Relaxed structures from a DFT study of GeH4 adsorbed on Si0.5Ge0.5(100)-(2×1), with one Cl on each dimer atom

They can include metastable forms and reference structures, such as a clean host or a free molecule. Learned potentials proposed many of the starting structures, and made any amorphous part.

A slab (Cl8Ge29H20Si28), relaxed in r2SCAN+rVV10 with the first 32 atoms held:
85
Lattice="11.0667 0 0 0 11.0667 0 0 0 28" pbc="T T F"
H 3.596 0.844 5.008
H 9.13 0.837 5.006
H 4.705 1.918 5.013
H 10.255 1.961 5.027
H 0.814 3.579 5.035
H 6.37 3.603 5.013
H 1.926 4.693 5.019
H 7.489 4.716 5.039
H 9.122 6.337 5.039
H 3.593 6.367 5
H 4.722 7.495 5.027
H 10.248 7.492 5.04
H 0.82 9.111 5.042
H 6.348 9.117 5.04
H 1.931 10.231 5.012
H 7.464 10.232 5.009
Ge 2.767 0 5.954
Ge 8.3 0 5.954
Si 0 2.767 5.954
Ge 5.533 2.767 5.954
Ge 2.767 5.533 5.954
Si 8.3 5.533 5.954
Si 0 8.3 5.954
Si 5.533 8.3 5.954
Si 1.383 1.383 7.337
Ge 6.917 1.383 7.337
Si 4.15 4.15 7.337
Ge 9.683 4.15 7.337
Si 1.383 6.917 7.337
Si 6.917 6.917 7.337
Ge 4.15 9.683 7.337
Ge 9.683 9.683 7.337
Si 2.725 2.804 8.668
Si 0.047 5.513 8.697
Ge 5.537 5.533 8.717
Ge 2.753 8.281 8.735
Si 8.258 8.301 8.682
Si 5.545 11.048 8.71
Ge 0.002 0.043 8.757
Ge 8.331 2.743 8.78
Ge 4.112 1.382 9.987
Ge 9.66 6.898 9.986
Si 1.366 4.126 10.12
Si 6.937 4.163 10.061
Si 1.4 9.702 10.06
Si 9.715 1.4 10.216
Ge 4.163 6.922 10.208
Ge 6.904 9.665 10.156
Ge 5.536 2.773 11.366
Si 8.28 5.54 11.373
Ge 11.054 8.321 11.365
Si 2.768 11.057 11.377
Si 0.035 2.766 11.566
Ge 2.728 5.491 11.589
Si 5.536 8.307 11.628
Ge 8.337 11.061 11.613
Si 1.433 1.296 12.827
Si 6.968 6.846 12.843
Si 4.104 9.768 12.847
Ge 6.833 1.416 12.925
Ge 4.218 4.097 12.932
Ge 9.654 4.229 12.86
Ge 1.295 6.964 12.918
Si 9.773 9.629 12.894
Si 5.017 0.445 14.128
Ge 3.27 2.181 14.114
Ge 7.76 3.328 14.128
Si 6.036 5.096 14.121
Si 10.549 6.036 14.146
Ge 8.812 7.778 14.083
Ge 2.248 8.88 14.093
Si 0.479 10.607 14.081
Cl 11.043 0.057 15.999
Cl 5.554 5.628 16.038
Cl 5.508 10.995 16.045
Cl 2.716 2.683 16.143
Cl 11.007 5.542 16.076
Cl 8.243 8.306 16.104
Cl 2.757 8.398 16.14
Cl 8.272 2.85 16.173
H 8.304 0.37 17.936
H 7.139 9.476 18.911
H 9.616 9.63 19.02
Ge 8.32 10.423 19.069
H 8.21 0.08 20.402

A slab (Cl8Ge29H20Si28), relaxed in r2SCAN+rVV10 with the first 32 atoms held:
85
Lattice="11.0667 0 0 0 11.0667 0 0 0 28" pbc="T T F"
H 3.596 0.844 5.008
H 9.13 0.837 5.006
H 4.705 1.918 5.013
H 10.255 1.961 5.027
H 0.814 3.579 5.035
H 6.37 3.603 5.013
H 1.926 4.693 5.019
H 7.489 4.716 5.039
H 9.122 6.337 5.039
H 3.593 6.367 5
H 4.722 7.495 5.027
H 10.248 7.492 5.04
H 0.82 9.111 5.042
H 6.348 9.117 5.04
H 1.931 10.231 5.012
H 7.464 10.232 5.009
Ge 2.767 0 5.954
Ge 8.3 0 5.954
Si 0 2.767 5.954
Ge 5.533 2.767 5.954
Ge 2.767 5.533 5.954
Si 8.3 5.533 5.954
Si 0 8.3 5.954
Si 5.533 8.3 5.954
Si 1.383 1.383 7.337
Ge 6.917 1.383 7.337
Si 4.15 4.15 7.337
Ge 9.683 4.15 7.337
Si 1.383 6.917 7.337
Si 6.917 6.917 7.337
Ge 4.15 9.683 7.337
Ge 9.683 9.683 7.337
Si 2.725 2.804 8.668
Si 0.047 5.513 8.697
Ge 5.537 5.532 8.717
Ge 2.753 8.28 8.735
Si 8.258 8.301 8.682
Si 5.546 11.048 8.71
Ge 0.001 0.044 8.756
Ge 8.331 2.743 8.78
Ge 4.114 1.383 9.987
Ge 9.659 6.897 9.986
Si 1.365 4.125 10.12
Si 6.937 4.163 10.062
Si 1.4 9.702 10.058
Si 9.714 1.4 10.215
Ge 4.164 6.922 10.208
Ge 6.904 9.665 10.156
Ge 5.537 2.773 11.368
Si 8.28 5.54 11.375
Ge 11.053 8.322 11.363
Si 2.769 11.057 11.375
Si 0.034 2.766 11.565
Ge 2.729 5.49 11.588
Si 5.538 8.306 11.629
Ge 8.337 11.061 11.613
Si 1.434 1.297 12.824
Si 6.97 6.846 12.847
Si 4.104 9.768 12.845
Ge 6.833 1.415 12.928
Ge 4.218 4.098 12.933
Ge 9.653 4.228 12.862
Ge 1.295 6.963 12.913
Si 9.773 9.628 12.893
Si 5.014 0.444 14.128
Ge 3.27 2.182 14.112
Ge 7.76 3.326 14.133
Si 6.036 5.096 14.123
Si 10.551 6.035 14.146
Ge 8.816 7.778 14.086
Ge 2.247 8.879 14.087
Si 0.48 10.607 14.077
Cl 11.053 0.064 15.995
Cl 5.55 5.635 16.037
Cl 5.49 10.989 16.048
Cl 2.72 2.685 16.142
Cl 11.016 5.539 16.074
Cl 8.264 8.314 16.108
Cl 2.745 8.387 16.134
Cl 8.27 2.845 16.178
H 5.907 8.387 18.041
H 4.026 6.983 18.841
Ge 4.864 8.219 19.134
H 3.965 9.444 19.17
H 5.557 8.053 20.478

A slab (Cl8Ge29H20Si28), relaxed in r2SCAN+rVV10 with the first 32 atoms held:
85
Lattice="11.0667 0 0 0 11.0667 0 0 0 28" pbc="T T F"
H 3.596 0.844 5.008
H 9.13 0.837 5.006
H 4.705 1.918 5.013
H 10.255 1.961 5.027
H 0.814 3.579 5.035
H 6.37 3.603 5.013
H 1.926 4.693 5.019
H 7.489 4.716 5.039
H 9.122 6.337 5.039
H 3.593 6.367 5
H 4.722 7.495 5.027
H 10.248 7.492 5.04
H 0.82 9.111 5.042
H 6.348 9.117 5.04
H 1.931 10.231 5.012
H 7.464 10.232 5.009
Ge 2.767 0 5.954
Ge 8.3 0 5.954
Si 0 2.767 5.954
Ge 5.533 2.767 5.954
Ge 2.767 5.533 5.954
Si 8.3 5.533 5.954
Si 0 8.3 5.954
Si 5.533 8.3 5.954
Si 1.383 1.383 7.337
Ge 6.917 1.383 7.337
Si 4.15 4.15 7.337
Ge 9.683 4.15 7.337
Si 1.383 6.917 7.337
Si 6.917 6.917 7.337
Ge 4.15 9.683 7.337
Ge 9.683 9.683 7.337
Si 2.725 2.804 8.668
Si 0.047 5.514 8.697
Ge 5.537 5.533 8.717
Ge 2.753 8.281 8.735
Si 8.258 8.302 8.682
Si 5.546 11.048 8.71
Ge 0.002 0.043 8.757
Ge 8.331 2.743 8.78
Ge 4.113 1.382 9.987
Ge 9.66 6.898 9.986
Si 1.366 4.126 10.12
Si 6.937 4.163 10.06
Si 1.4 9.702 10.06
Si 9.715 1.4 10.215
Ge 4.163 6.923 10.208
Ge 6.904 9.665 10.156
Ge 5.537 2.774 11.366
Si 8.28 5.541 11.373
Ge 11.054 8.322 11.365
Si 2.769 11.056 11.377
Si 0.035 2.765 11.564
Ge 2.728 5.492 11.589
Si 5.537 8.307 11.63
Ge 8.337 11.06 11.613
Si 1.433 1.296 12.825
Si 6.969 6.846 12.846
Si 4.103 9.768 12.849
Ge 6.832 1.414 12.924
Ge 4.218 4.098 12.932
Ge 9.654 4.229 12.858
Ge 1.295 6.964 12.917
Si 9.772 9.627 12.895
Si 5.015 0.446 14.128
Ge 3.268 2.182 14.113
Ge 7.76 3.326 14.125
Si 6.037 5.094 14.121
Si 10.55 6.033 14.145
Ge 8.814 7.776 14.086
Ge 2.246 8.88 14.094
Si 0.478 10.608 14.08
Cl 11.04 0.072 15.994
Cl 5.555 5.621 16.039
Cl 5.508 11.009 16.048
Cl 2.717 2.683 16.142
Cl 11.014 5.535 16.073
Cl 8.261 8.307 16.109
Cl 2.755 8.397 16.14
Cl 8.282 2.857 16.171
H 8.221 10.74 17.919
H 9.63 1.489 18.85
Ge 8.389 0.638 19.081
H 7.168 1.538 19.175
H 8.547 10.922 20.376

A slab (Cl8Ge29H20Si28), relaxed in r2SCAN+rVV10 with the first 32 atoms held:
85
Lattice="11.0667 0 0 0 11.0667 0 0 0 28" pbc="T T F"
H 3.596 0.844 5.008
H 9.13 0.837 5.006
H 4.705 1.918 5.013
H 10.255 1.961 5.027
H 0.814 3.579 5.035
H 6.37 3.603 5.013
H 1.926 4.693 5.019
H 7.489 4.716 5.039
H 9.122 6.337 5.039
H 3.593 6.367 5
H 4.722 7.495 5.027
H 10.248 7.492 5.04
H 0.82 9.111 5.042
H 6.348 9.117 5.04
H 1.931 10.231 5.012
H 7.464 10.232 5.009
Ge 2.767 0 5.954
Ge 8.3 0 5.954
Si 0 2.767 5.954
Ge 5.533 2.767 5.954
Ge 2.767 5.533 5.954
Si 8.3 5.533 5.954
Si 0 8.3 5.954
Si 5.533 8.3 5.954
Si 1.383 1.383 7.337
Ge 6.917 1.383 7.337
Si 4.15 4.15 7.337
Ge 9.683 4.15 7.337
Si 1.383 6.917 7.337
Si 6.917 6.917 7.337
Ge 4.15 9.683 7.337
Ge 9.683 9.683 7.337
Si 2.725 2.805 8.668
Si 0.047 5.514 8.697
Ge 5.537 5.533 8.717
Ge 2.753 8.28 8.735
Si 8.258 8.301 8.682
Si 5.546 11.048 8.709
Ge 0.001 0.044 8.757
Ge 8.331 2.743 8.779
Ge 4.114 1.383 9.986
Ge 9.66 6.897 9.986
Si 1.366 4.126 10.12
Si 6.937 4.163 10.061
Si 1.401 9.702 10.058
Si 9.715 1.401 10.215
Ge 4.163 6.922 10.208
Ge 6.904 9.665 10.155
Ge 5.537 2.775 11.368
Si 8.28 5.54 11.374
Ge 11.055 8.321 11.363
Si 2.769 11.057 11.375
Si 0.034 2.766 11.565
Ge 2.729 5.491 11.589
Si 5.537 8.307 11.629
Ge 8.337 11.061 11.611
Si 1.434 1.296 12.823
Si 6.969 6.846 12.845
Si 4.103 9.768 12.846
Ge 6.833 1.415 12.925
Ge 4.219 4.099 12.934
Ge 9.653 4.228 12.861
Ge 1.294 6.963 12.916
Si 9.773 9.628 12.89
Si 5.015 0.446 14.126
Ge 3.269 2.182 14.112
Ge 7.761 3.325 14.132
Si 6.039 5.095 14.123
Si 10.549 6.036 14.146
Ge 8.814 7.78 14.082
Ge 2.246 8.88 14.089
Si 0.478 10.608 14.076
Cl 11.046 0.067 15.992
Cl 5.564 5.631 16.041
Cl 5.502 10.998 16.044
Cl 2.719 2.688 16.141
Cl 11.01 5.543 16.075
Cl 8.266 8.332 16.103
Cl 2.753 8.392 16.134
Cl 8.271 2.843 16.176
H 5.211 8.351 18.012
H 6.913 6.856 19.025
H 7.259 9.316 19.025
Ge 6.223 8.206 19.136
H 5.515 8.312 20.477
